Relaxed surfaces of Zr2CN (I41/amd)

Miller indices refer to the conventional cell with roughly a = 4.6 Å, c = 9.3 Å. A slab's termination, or an adsorbate's site, needn't be the most stable one. Unless it was free, the lattice is the bulk crystal's, which may come from another functional.

A (100) slab (8 C, 8 N and 16 Zr atoms), relaxed in RPBE:
32
Lattice="4.6695 0 0 0 9.3862 0 0 0 22.0042" pbc="T T F"
C 3.502 1.181 7.477
N 1.167 3.532 7.53
N 3.502 5.855 7.53
C 1.167 8.205 7.477
Zr 1.167 1.171 7.604
Zr 3.502 3.51 7.614
Zr 1.167 5.876 7.614
Zr 3.502 8.215 7.604
N 1.167 1.165 9.759
C 3.502 3.513 9.788
C 1.167 5.873 9.788
N 3.502 8.221 9.759
Zr 3.502 1.19 9.86
Zr 1.167 3.538 9.879
Zr 3.502 5.848 9.879
Zr 1.167 8.196 9.86
Zr 1.167 1.155 12.125
Zr 3.502 3.503 12.144
Zr 1.167 5.883 12.144
Zr 3.502 8.231 12.125
C 3.502 1.18 12.216
N 1.167 3.528 12.245
N 3.502 5.858 12.245
C 1.167 8.206 12.216
Zr 3.502 1.183 14.39
Zr 1.167 3.522 14.401
Zr 3.502 5.864 14.401
Zr 1.167 8.203 14.39
N 1.167 1.162 14.475
C 3.502 3.512 14.528
C 1.167 5.875 14.528
N 3.502 8.225 14.475

A (100) slab with H added as an adsorbate (16 C, 1 H, 16 N and 32 Zr atoms), relaxed in RPBE with the first 32 atoms held:
65
Lattice="9.339 0 0 0 9.3862 0 0 0 22.0042" pbc="T T F"
C 3.502 1.181 6.227
C 8.172 1.181 6.227
C 1.167 8.205 6.227
C 5.837 8.205 6.227
N 1.167 3.532 6.28
N 5.837 3.532 6.28
N 3.502 5.855 6.28
N 8.172 5.855 6.28
Zr 1.167 1.171 6.354
Zr 5.837 1.171 6.354
Zr 3.502 3.51 6.364
Zr 8.172 3.51 6.364
Zr 1.167 5.876 6.364
Zr 5.837 5.876 6.364
Zr 3.502 8.215 6.354
Zr 8.172 8.215 6.354
N 1.167 1.165 8.509
N 5.837 1.165 8.509
C 3.502 3.513 8.538
C 8.172 3.513 8.538
C 1.167 5.873 8.538
C 5.837 5.873 8.538
N 3.502 8.221 8.509
N 8.172 8.221 8.509
Zr 3.502 1.19 8.61
Zr 8.172 1.19 8.61
Zr 1.167 3.538 8.629
Zr 5.837 3.538 8.629
Zr 3.502 5.848 8.629
Zr 8.172 5.848 8.629
Zr 1.167 8.196 8.61
Zr 5.837 8.196 8.61
Zr 5.84 1.15 10.88
Zr 1.164 1.151 10.88
Zr 3.504 3.504 10.91
Zr 8.174 3.501 10.885
Zr 1.158 5.886 10.892
Zr 5.845 5.887 10.894
Zr 3.501 8.235 10.866
Zr 8.171 8.23 10.869
C 3.502 1.184 10.971
C 8.171 1.178 10.959
N 1.169 3.531 11
N 5.837 3.531 11
N 3.502 5.858 10.997
N 8.171 5.858 10.987
C 1.163 8.204 10.958
C 5.839 8.204 10.959
Zr 3.499 1.115 13.132
Zr 8.17 1.174 13.134
Zr 1.117 3.528 13.136
Zr 5.889 3.528 13.135
Zr 3.499 5.931 13.129
Zr 8.171 5.87 13.142
Zr 1.141 8.198 13.135
Zr 5.86 8.198 13.137
N 1.159 1.143 13.22
N 5.841 1.142 13.223
N 3.501 8.216 13.231
N 8.171 8.226 13.225
C 3.494 3.476 13.348
C 8.167 3.504 13.283
C 1.162 5.877 13.281
C 5.838 5.877 13.283
H 3.688 3.821 14.411

A (100) slab with H added as an adsorbate (16 C, 1 H, 16 N and 32 Zr atoms), relaxed in RPBE with the first 32 atoms held:
65
Lattice="9.339 0 0 0 9.3862 0 0 0 22.0042" pbc="T T F"
C 3.502 1.181 6.227
C 8.172 1.181 6.227
C 1.167 8.205 6.227
C 5.837 8.205 6.227
N 1.167 3.532 6.28
N 5.837 3.532 6.28
N 3.502 5.855 6.28
N 8.172 5.855 6.28
Zr 1.167 1.171 6.354
Zr 5.837 1.171 6.354
Zr 3.502 3.51 6.364
Zr 8.172 3.51 6.364
Zr 1.167 5.876 6.364
Zr 5.837 5.876 6.364
Zr 3.502 8.215 6.354
Zr 8.172 8.215 6.354
N 1.167 1.165 8.509
N 5.837 1.165 8.509
C 3.502 3.513 8.538
C 8.172 3.513 8.538
C 1.167 5.873 8.538
C 5.837 5.873 8.538
N 3.502 8.221 8.509
N 8.172 8.221 8.509
Zr 3.502 1.19 8.61
Zr 8.172 1.19 8.61
Zr 1.167 3.538 8.629
Zr 5.837 3.538 8.629
Zr 3.502 5.848 8.629
Zr 8.172 5.848 8.629
Zr 1.167 8.196 8.61
Zr 5.837 8.196 8.61
Zr 1.189 1.16 10.899
Zr 5.816 1.16 10.899
Zr 3.502 3.475 10.911
Zr 8.172 3.502 10.905
Zr 1.173 5.882 10.904
Zr 5.831 5.882 10.904
Zr 8.172 8.236 10.889
Zr 3.502 8.259 10.905
C 3.502 1.176 10.959
C 8.172 1.181 10.957
N 1.168 3.528 10.993
N 5.836 3.528 10.993
N 3.502 5.858 10.982
N 8.172 5.859 10.989
C 1.168 8.207 10.967
C 5.836 8.207 10.967
Zr 8.172 1.182 13.137
Zr 3.502 5.865 13.142
N 1.149 1.169 13.211
N 5.856 1.169 13.211
Zr 1.168 3.522 13.16
Zr 5.837 3.522 13.16
Zr 8.172 5.869 13.151
Zr 1.178 8.206 13.155
N 3.502 8.182 13.177
Zr 5.827 8.206 13.155
N 8.172 8.228 13.222
Zr 3.502 1.191 13.335
C 3.502 3.524 13.27
C 8.172 3.516 13.267
C 1.167 5.878 13.268
C 5.838 5.878 13.268
H 3.506 0.881 15.276

A (001) slab (4 C, 4 N and 8 Zr atoms), relaxed in RPBE:
16
Lattice="4.6695 0 0 0 4.6695 0 0 0 22.0843" pbc="T T F"
C 2.335 3.502 7.498
N 0 1.167 7.564
Zr 2.335 1.167 7.629
Zr 0 3.502 7.651
C 2.335 1.167 9.815
N 0 3.502 9.803
Zr 0 1.167 9.909
Zr 2.335 3.502 9.911
Zr 2.335 1.167 12.175
Zr 0 3.502 12.174
C 0 1.167 12.269
N 2.335 3.502 12.281
Zr 2.335 3.502 14.433
Zr 0 1.167 14.456
N 2.335 1.167 14.52
C 0 3.502 14.587

A (001) slab with H added as an adsorbate (8 C, 1 H, 8 N and 16 Zr atoms), relaxed in RPBE with the first 16 atoms held:
33
Lattice="4.6695 4.6695 0 -4.6695 4.6695 0 0 0 22.0843" pbc="T T F"
C -2.335 3.502 6.248
C 2.335 3.502 6.248
N 0 1.167 6.314
N 0 5.837 6.314
Zr 0 3.502 6.401
Zr -2.335 5.837 6.379
Zr 2.335 5.837 6.379
Zr 0 8.172 6.401
N 0 3.502 8.553
C -2.335 5.837 8.565
C 2.335 5.837 8.565
N 0 8.172 8.553
Zr 0 1.167 8.659
Zr -2.335 3.502 8.661
Zr 2.335 3.502 8.661
Zr 0 5.837 8.659
Zr -0.004 3.497 10.913
Zr -2.332 5.839 10.923
Zr 2.333 5.835 10.924
Zr 0.001 8.171 10.902
C 0 1.169 11.013
N -2.335 3.502 11.012
N 2.333 3.502 11.013
C 0 5.833 11.017
Zr -2.383 3.509 13.149
Zr 0.006 1.13 13.183
Zr 2.38 3.509 13.155
Zr 0.004 5.875 13.194
N -2.332 5.843 13.263
N 2.342 5.848 13.262
C 0.005 8.178 13.371
C 0.015 3.522 13.461
H -0.215 3.206 14.526

A (001) slab with H added as an adsorbate (8 C, 1 H, 8 N and 16 Zr atoms), relaxed in RPBE with the first 16 atoms held:
33
Lattice="4.6695 4.6695 0 -4.6695 4.6695 0 0 0 22.0843" pbc="T T F"
C -2.335 3.502 6.248
C 2.335 3.502 6.248
N 0 1.167 6.314
N 0 5.837 6.314
Zr 0 3.502 6.401
Zr -2.335 5.837 6.379
Zr 2.335 5.837 6.379
Zr 0 8.172 6.401
N 0 3.502 8.553
C -2.335 5.837 8.565
C 2.335 5.837 8.565
N 0 8.172 8.553
Zr 0 1.167 8.659
Zr -2.335 3.502 8.661
Zr 2.335 3.502 8.661
Zr 0 5.837 8.659
Zr -2.335 5.813 10.942
Zr 2.335 5.861 10.943
C 0 1.167 11.024
N -2.335 3.502 10.989
Zr -0.036 3.502 10.96
N 2.335 3.502 11.028
C 0 5.837 11.024
Zr 0.036 8.171 10.959
Zr 0 1.167 13.227
Zr 2.334 3.502 13.181
Zr 0 5.837 13.227
C 0.017 3.502 13.296
N -2.335 5.847 13.272
N 2.334 5.824 13.271
C -0.017 8.171 13.297
Zr -2.336 3.503 13.474
H -2.334 3.498 15.392
